Relaxed crystal structures

WRu4Ga3 (R-3m), relaxed in r2SCAN:
{"group": "R-3m", "cell": {"a": 4.295, "c": 20.813}, "sites": [["W", "3a", 0, 0, 0], ["Ru", "6c", 0, 0, 0.1241], ["Ru", "6c", 0, 0, 0.3745], ["Ga", "3b", 0, 0, 0.5], ["Ga", "6c", 0, 0, 0.2496]]}

WRu7 (Fm-3m), relaxed in r2SCAN:
{"group": "Fm-3m", "cell": {"a": 7.622}, "sites": [["W", "4a", 0, 0, 0], ["Ru", "4b", 0.5, 0.5, 0.5], ["Ru", "24d", 0, 0.25, 0.25]]}

WRu3In2 (Cmmm), relaxed in r2SCAN:
{"group": "Cmmm", "cell": {"a": 4.504, "b": 13.31, "c": 3.179}, "sites": [["In", "4i", 0, 0.3321, 0], ["W", "2a", 0, 0, 0], ["Ru", "2c", 0.5, 0, 0.5], ["Ru", "4j", 0, 0.1548, 0.5]]}
